Relaxed structures: P21/m TaSe3(10-1) on R-3m Ge4As2Te7(0001)

2 cells of TaSe3(10-1) on 6 of Ge4As2Te7(0001), with [010] along [10-10]; the film is strained by +2.0% and +1.8% in the plane and −1.3% along its normal. The learned potential PET-MAD placed the film on the substrate, for up to three pairs of terminations. DFT then relaxed up to 6 Å on each side of the interface, with the rest of the substrate held and the rest of the film rigid, and the same atoms of each slab alone.

The interface (12 As, 24 Ge, 48 Se, 16 Ta and 42 Te atoms), relaxed in r2SCAN+rVV10:
142
Lattice="0 7.1746 0 -12.4268 0 0 0 0 51.84" pbc="T T F"
Te -12.425 0.001 6.796
Te -8.283 0.001 6.796
Te -4.141 0.001 6.796
Te -10.354 3.588 6.796
Te -6.212 3.588 6.796
Te -2.07 3.588 6.796
As -8.284 2.392 8.333
As -4.141 2.392 8.333
As 0.001 2.392 8.333
As -10.355 5.979 8.333
As -6.213 5.979 8.333
As -2.07 5.979 8.333
Te -10.351 1.198 10.168
Te -6.209 1.198 10.168
Te -2.067 1.198 10.168
Te -12.422 4.785 10.168
Te -8.28 4.785 10.168
Te -4.138 4.785 10.168
Ge -8.285 0 11.833
Ge -4.142 0 11.833
Ge 0 0 11.833
Ge -10.356 3.587 11.833
Ge -6.213 3.587 11.833
Ge -2.071 3.587 11.833
Te -8.285 2.392 13.629
Te -4.142 2.392 13.629
Te 0 2.392 13.629
Te -10.356 5.979 13.629
Te -6.213 5.979 13.629
Te -2.071 5.979 13.629
Ge -10.356 1.196 15.342
Ge -6.213 1.196 15.342
Ge -2.071 1.196 15.342
Ge -8.285 4.783 15.342
Ge -4.142 4.783 15.342
Ge 0 4.783 15.342
Te -8.285 0 17.102
Te -4.142 0 17.102
Te 0 0 17.102
Te -10.356 3.587 17.102
Te -6.213 3.587 17.102
Te -2.071 3.587 17.102
Ge -8.285 2.392 18.863
Ge -4.142 2.392 18.863
Ge 0 2.392 18.863
Ge -10.356 5.979 18.863
Ge -6.213 5.979 18.863
Ge -2.071 5.979 18.863
Te -10.356 1.196 20.576
Te -6.213 1.196 20.576
Te -2.071 1.196 20.576
Te -8.285 4.783 20.576
Te -4.142 4.783 20.576
Te 0 4.783 20.576
Ge -8.285 0 22.371
Ge -4.142 0 22.371
Ge 0 0 22.371
Ge -10.356 3.587 22.371
Ge -6.213 3.587 22.371
Ge -2.071 3.587 22.371
Te -4.14 2.371 24.04
Te -12.4 2.396 24.058
Te -8.298 2.389 24.071
Te -10.368 5.989 24.064
Te -6.224 5.96 24.05
Te -2.071 5.958 24.054
As -4.124 4.835 25.84
As -6.259 1.234 25.889
As -2.059 1.24 25.881
As -12.399 4.804 25.939
As -8.307 4.806 25.929
As -10.369 1.211 25.967
Te -4.104 0.004 27.333
Te -6.258 3.586 27.379
Te -2.067 3.586 27.399
Te -8.271 0.012 27.476
Te -0.008 0.009 27.472
Te -10.363 3.605 27.489
Se -5.035 1.771 30.192
Se -5.035 5.374 30.194
Se -2.466 1.76 30.599
Se -2.467 5.371 30.595
Se -12.272 1.763 31.257
Se -12.271 5.349 31.256
Ta -4.043 3.569 31.801
Ta -4.044 7.155 31.823
Se -6.795 3.57 32.2
Se -6.795 7.158 32.208
Se -9.567 1.768 32.271
Se -9.567 5.354 32.273
Ta -11.394 3.558 33.014
Ta -11.393 7.145 33.011
Se -1.815 3.557 33.406
Se -1.815 7.143 33.41
Se -4.519 1.782 33.72
Se -4.52 5.358 33.722
Ta -7.39 1.78 34.103
Ta -7.39 5.366 34.102
Se -9.229 3.566 34.833
Se -9.229 7.154 34.831
Se -11.988 1.76 34.905
Se -11.988 5.348 34.905
Ta -2.288 1.76 35.311
Ta -2.288 5.347 35.311
Se -6.488 3.587 35.834
Se -6.488 7.174 35.834
Se -3.82 3.584 36.555
Se -3.82 7.171 36.555
Se -1.363 3.516 36.993
Se -1.363 7.103 36.993
Se -10.619 1.831 38.198
Se -10.619 5.418 38.198
Se -8.173 1.765 38.634
Se -8.173 5.352 38.634
Se -5.489 1.767 39.354
Se -5.489 5.355 39.354
Ta -9.699 3.585 39.886
Ta -9.699 7.173 39.886
Se -12.418 0.001 40.294
Se -2.761 1.782 40.337
Se -12.418 3.588 40.294
Se -2.761 5.37 40.337
Ta -4.596 3.569 41.067
Ta -4.596 7.156 41.067
Se -7.458 3.571 41.46
Se -7.458 7.159 41.46
Se -10.163 1.791 41.787
Se -10.163 5.378 41.787
Ta -0.611 1.787 42.173
Ta -0.611 5.375 42.173
Se -2.447 3.579 42.879
Se -2.447 7.166 42.879
Se -5.198 1.777 42.964
Se -5.198 5.364 42.964
Ta -7.932 1.778 43.358
Ta -7.932 5.365 43.358
Se -12.158 3.585 43.887
Se -12.158 7.173 43.887
Se -9.469 3.575 44.618
Se -9.469 7.162 44.618
Se -7.009 3.572 45.057
Se -7.009 7.159 45.057

The strained slab of P21/m TaSe3(10-1) alone (48 Se and 16 Ta atoms), relaxed in r2SCAN+rVV10:
64
Lattice="0 7.1746 0 -12.4268 0 0 0 0 28" pbc="T T F"
Se -5.02 1.77 6.561
Se -5.02 5.358 6.561
Se -2.484 1.766 6.99
Se -2.484 5.353 6.99
Se -12.28 1.758 7.699
Se -12.28 5.345 7.699
Ta -4.056 3.562 8.202
Ta -4.056 7.149 8.202
Se -6.805 3.565 8.609
Se -6.805 7.152 8.609
Se -9.573 1.763 8.712
Se -9.573 5.35 8.712
Ta -11.401 3.553 9.439
Ta -11.401 7.14 9.439
Se -1.832 3.551 9.816
Se -1.832 7.139 9.816
Se -4.533 1.77 10.116
Se -4.533 5.357 10.116
Ta -7.4 1.774 10.512
Ta -7.4 5.362 10.512
Se -12.009 1.756 11.326
Se -9.234 3.561 11.256
Se -12.009 5.343 11.326
Se -9.234 7.149 11.256
Ta -2.304 1.754 11.718
Ta -2.304 5.342 11.718
Se -6.504 3.581 12.241
Se -6.504 7.168 12.241
Se -3.836 3.578 12.962
Se -3.836 7.165 12.962
Se -1.379 3.51 13.401
Se -1.379 7.097 13.401
Se -10.635 1.825 14.606
Se -10.635 5.412 14.606
Se -8.189 1.759 15.041
Se -8.189 5.346 15.041
Se -5.505 1.762 15.761
Se -5.505 5.349 15.761
Ta -9.715 3.58 16.293
Ta -9.715 7.167 16.293
Se -2.777 1.777 16.745
Se -0.007 3.582 16.701
Se -2.777 5.364 16.745
Se -0.007 7.17 16.701
Ta -4.612 3.563 17.475
Ta -4.612 7.151 17.475
Se -7.474 3.566 17.867
Se -7.474 7.153 17.867
Se -10.179 1.785 18.194
Se -10.179 5.372 18.194
Ta -0.627 1.782 18.58
Ta -0.627 5.369 18.58
Se -2.463 3.573 19.287
Se -2.463 7.16 19.287
Se -5.214 1.771 19.371
Se -5.214 5.358 19.371
Ta -7.948 1.772 19.765
Ta -7.948 5.359 19.765
Se -12.174 3.58 20.295
Se -12.174 7.167 20.295
Se -9.485 3.569 21.026
Se -9.485 7.157 21.026
Se -7.025 3.566 21.465
Se -7.025 7.153 21.465
